Relaxed surfaces of PtTe (R-3m)

Miller indices refer to the conventional cell with roughly a = 4.0 Å, c = 20.0 Å. A slab's termination, or an adsorbate's site, needn't be the most stable one. Unless it was free, the lattice is the bulk crystal's, which may come from another functional.

A (0001) slab with C added as an adsorbate (CPt12Te12), relaxed in r2SCAN with the first 12 atoms held:
25
Lattice="0 6.8727 0 -5.9519 3.4363 0 0 0 24.9626" pbc="T T F"
Te 0 0 5.812
Te -1.984 3.436 5.812
Te -3.968 6.873 5.812
Pt -3.968 2.291 7.048
Pt 0 2.291 7.048
Pt -1.984 5.727 7.048
Pt -1.984 1.145 8.54
Pt -3.968 4.582 8.54
Pt 0 4.582 8.54
Te 0 0 9.795
Te -1.984 3.436 9.795
Te -3.968 6.873 9.795
Te -3.963 2.288 12.752
Te 0 2.296 12.752
Te -1.989 5.724 12.752
Pt -2.027 1.17 14.003
Pt 0 4.532 14.003
Pt -3.925 4.607 14.003
Pt 0 0 15.21
Pt -1.984 3.436 15.558
Pt -3.968 6.873 15.558
Te -3.972 2.293 16.955
Te 0 2.286 16.955
Te -1.98 5.73 16.955
C 0 0 17.157

A (0001) slab with O added as an adsorbate (OPt12Te12), relaxed in r2SCAN with the first 12 atoms held:
25
Lattice="0 6.8727 0 -5.9519 3.4363 0 0 0 24.9626" pbc="T T F"
Te 0 0 5.812
Te -1.984 3.436 5.812
Te -3.968 6.873 5.812
Pt -3.968 2.291 7.048
Pt 0 2.291 7.048
Pt -1.984 5.727 7.048
Pt -1.984 1.145 8.54
Pt -3.968 4.582 8.54
Pt 0 4.582 8.54
Te 0 0 9.795
Te -1.984 3.436 9.795
Te -3.968 6.873 9.795
Te -3.968 2.293 12.755
Te 0 2.294 12.777
Te -1.984 5.73 12.755
Pt -1.981 1.15 14.002
Pt -3.971 4.586 14.002
Pt 0 4.581 14.003
Pt -2.017 3.458 15.511
Pt 0 6.837 15.512
Pt -3.935 6.894 15.511
Te 0 2.294 16.616
Te -3.968 2.293 16.794
Te -1.984 5.729 16.794
O 0 2.297 18.427

A (0001) slab with O added as an adsorbate (OPt12Te12), relaxed in r2SCAN with the first 12 atoms held:
25
Lattice="0 6.8727 0 -5.9519 3.4363 0 0 0 24.9626" pbc="T T F"
Te 0 0 5.812
Te -1.984 3.436 5.812
Te -3.968 6.873 5.812
Pt -3.968 2.291 7.048
Pt 0 2.291 7.048
Pt -1.984 5.727 7.048
Pt -1.984 1.145 8.54
Pt -3.968 4.582 8.54
Pt 0 4.582 8.54
Te 0 0 9.795
Te -1.984 3.436 9.795
Te -3.968 6.873 9.795
Te -4.052 2.34 12.731
Te -0.025 2.284 12.765
Te -1.991 5.753 12.765
Pt -2.03 1.172 13.943
Pt -0.036 4.534 14.026
Pt -3.944 4.637 14.026
Pt -0.003 0.002 15.333
Pt -2.026 3.403 15.51
Pt -3.96 6.926 15.51
Te -4.07 2.35 16.749
Te -0.263 2.13 16.862
Te -1.976 6.035 16.862
O -1.427 0.824 17.916

A (0001) slab with H added as an adsorbate (HPt12Te12), relaxed in r2SCAN with the first 12 atoms held:
25
Lattice="0 6.8727 0 -5.9519 3.4363 0 0 0 24.9626" pbc="T T F"
Te 0 0 5.812
Te -1.984 3.436 5.812
Te -3.968 6.873 5.812
Pt -3.968 2.291 7.048
Pt 0 2.291 7.048
Pt -1.984 5.727 7.048
Pt -1.984 1.145 8.54
Pt -3.968 4.582 8.54
Pt 0 4.582 8.54
Te 0 0 9.795
Te -1.984 3.436 9.795
Te -3.968 6.873 9.795
Te -3.934 2.271 12.699
Te -2.015 5.707 12.699
Te -5.95 5.764 12.699
Pt -1.939 1.119 13.962
Pt -4.01 4.555 13.963
Pt -5.95 8.068 13.963
Pt -1.982 3.435 15.379
Pt -3.966 6.872 15.379
Pt -5.95 3.435 15.594
Te -3.842 2.218 16.706
Te -2.107 5.654 16.707
Te -5.95 5.871 16.707
H -0.001 0.001 17.155

A (0001) slab with H added as an adsorbate (HPt12Te12), relaxed in r2SCAN with the first 12 atoms held:
25
Lattice="0 6.8727 0 -5.9519 3.4363 0 0 0 24.9626" pbc="T T F"
Te 0 0 5.812
Te -1.984 3.436 5.812
Te -3.968 6.873 5.812
Pt -3.968 2.291 7.048
Pt 0 2.291 7.048
Pt -1.984 5.727 7.048
Pt -1.984 1.145 8.54
Pt -3.968 4.582 8.54
Pt 0 4.582 8.54
Te 0 0 9.795
Te -1.984 3.436 9.795
Te -3.968 6.873 9.795
Te -3.968 2.291 12.772
Te 0 2.291 12.753
Te -1.984 5.727 12.772
Pt -3.964 4.58 14.009
Pt 0 4.586 14.009
Pt -1.988 8.016 14.009
Pt -2.04 3.469 15.511
Pt 0 6.808 15.511
Pt -3.912 6.905 15.511
Te 0 2.291 16.559
Te -3.968 2.291 16.813
Te -1.984 5.727 16.813
H 0 2.291 18.262

A (0001) slab with S added as an adsorbate (Pt12STe12), relaxed in r2SCAN with the first 12 atoms held:
25
Lattice="0 6.8727 0 -5.9519 3.4363 0 0 0 24.9626" pbc="T T F"
Te 0 0 5.812
Te -1.984 3.436 5.812
Te -3.968 6.873 5.812
Pt -3.968 2.291 7.048
Pt 0 2.291 7.048
Pt -1.984 5.727 7.048
Pt -1.984 1.145 8.54
Pt -3.968 4.582 8.54
Pt 0 4.582 8.54
Te 0 0 9.795
Te -1.984 3.436 9.795
Te -3.968 6.873 9.795
Te -3.967 2.291 12.751
Te 0 2.293 12.789
Te -1.985 5.727 12.751
Pt -3.965 4.579 14.001
Pt 0 4.588 14.003
Pt -1.987 8.015 14.001
Pt -2.011 3.45 15.504
Pt 0 6.841 15.508
Pt -3.941 6.887 15.504
Te 0 2.291 16.673
Te -3.966 2.289 16.779
Te -1.986 5.726 16.779
S 0 2.298 18.923

A (0001) slab with S added as an adsorbate (Pt12STe12), relaxed in r2SCAN with the first 12 atoms held:
25
Lattice="0 6.8727 0 -5.9519 3.4363 0 0 0 24.9626" pbc="T T F"
Te 0 0 5.812
Te -1.984 3.436 5.812
Te -3.968 6.873 5.812
Pt -3.968 2.291 7.048
Pt 0 2.291 7.048
Pt -1.984 5.727 7.048
Pt -1.984 1.145 8.54
Pt -3.968 4.582 8.54
Pt 0 4.582 8.54
Te 0 0 9.795
Te -1.984 3.436 9.795
Te -3.968 6.873 9.795
Te -5.9 5.757 12.724
Te -1.998 5.734 12.782
Te -3.969 9.148 12.782
Pt -1.952 1.164 13.958
Pt -3.973 4.54 14.028
Pt -0.038 4.598 14.028
Pt -3.972 6.87 15.375
Pt -0.03 0.036 15.525
Pt -1.967 3.392 15.525
Te -5.884 5.766 16.747
Te -2.002 5.869 16.809
Te -3.854 9.076 16.809
S -2.744 7.579 18.525

A (0001) slab with CO added as an adsorbate (COPt12Te12), relaxed in r2SCAN with the first 12 atoms held:
26
Lattice="0 6.8727 0 -5.9519 3.4363 0 0 0 24.9626" pbc="T T F"
Te 0 0 5.812
Te -1.984 3.436 5.812
Te -3.968 6.873 5.812
Pt -3.968 2.291 7.048
Pt 0 2.291 7.048
Pt -1.984 5.727 7.048
Pt -1.984 1.145 8.54
Pt -3.968 4.582 8.54
Pt 0 4.582 8.54
Te 0 0 9.795
Te -1.984 3.436 9.795
Te -3.968 6.873 9.795
Te -3.968 2.294 12.709
Te 0 2.294 12.705
Te -1.984 5.73 12.709
Pt -1.982 1.149 13.958
Pt -3.969 4.586 13.958
Pt 0 4.583 13.958
Pt 0 0.001 15.454
Pt -1.987 3.441 15.454
Pt -3.965 6.877 15.454
Te -3.968 2.294 16.702
Te 0 2.294 16.691
Te -1.984 5.73 16.702
C 0 2.062 20.58
O 0 3.144 20.894

A (0001) slab with CH3 added as an adsorbate (CH3Pt12Te12), relaxed in r2SCAN with the first 12 atoms held:
28
Lattice="0 6.8727 0 -5.9519 3.4363 0 0 0 24.9626" pbc="T T F"
Te 0 0 5.812
Te -1.984 3.436 5.812
Te -3.968 6.873 5.812
Pt -3.968 2.291 7.048
Pt 0 2.291 7.048
Pt -1.984 5.727 7.048
Pt -1.984 1.145 8.54
Pt -3.968 4.582 8.54
Pt 0 4.582 8.54
Te 0 0 9.795
Te -1.984 3.436 9.795
Te -3.968 6.873 9.795
Te -3.968 2.295 12.797
Te 0 2.296 12.769
Te -1.984 5.731 12.797
Pt -1.983 1.15 14.031
Pt -3.968 4.586 14.031
Pt 0 4.586 14.031
Pt -2.036 3.47 15.533
Pt 0 6.817 15.535
Pt -3.916 6.906 15.533
Te 0 2.295 16.569
Te -3.967 2.294 16.834
Te -1.985 5.73 16.834
C 0 2.289 18.742
H 0 1.251 19.064
H -0.898 2.806 19.068
H -5.054 6.242 19.068

A (0001) slab with O2H added as an adsorbate (HO2Pt12Te12), relaxed in r2SCAN with the first 12 atoms held:
27
Lattice="0 6.8727 0 -5.9519 3.4363 0 0 0 24.9626" pbc="T T F"
Te 0 0 5.812
Te -1.984 3.436 5.812
Te -3.968 6.873 5.812
Pt -3.968 2.291 7.048
Pt 0 2.291 7.048
Pt -1.984 5.727 7.048
Pt -1.984 1.145 8.54
Pt -3.968 4.582 8.54
Pt 0 4.582 8.54
Te 0 0 9.795
Te -1.984 3.436 9.795
Te -3.968 6.873 9.795
Te -5.948 5.727 12.734
Te -1.977 5.727 12.797
Te -3.964 9.16 12.798
Pt -1.966 1.151 14.025
Pt -3.975 4.587 14.016
Pt -5.947 8.002 14.026
Pt -2.059 3.478 15.544
Pt -3.89 6.909 15.544
Pt -5.941 10.227 15.544
Te -0.006 2.298 16.451
Te -1.975 5.73 16.855
Te -3.967 9.16 16.861
O -0.135 2.397 18.502
O -4.936 5.168 19.061
H -4.381 5.925 19.302
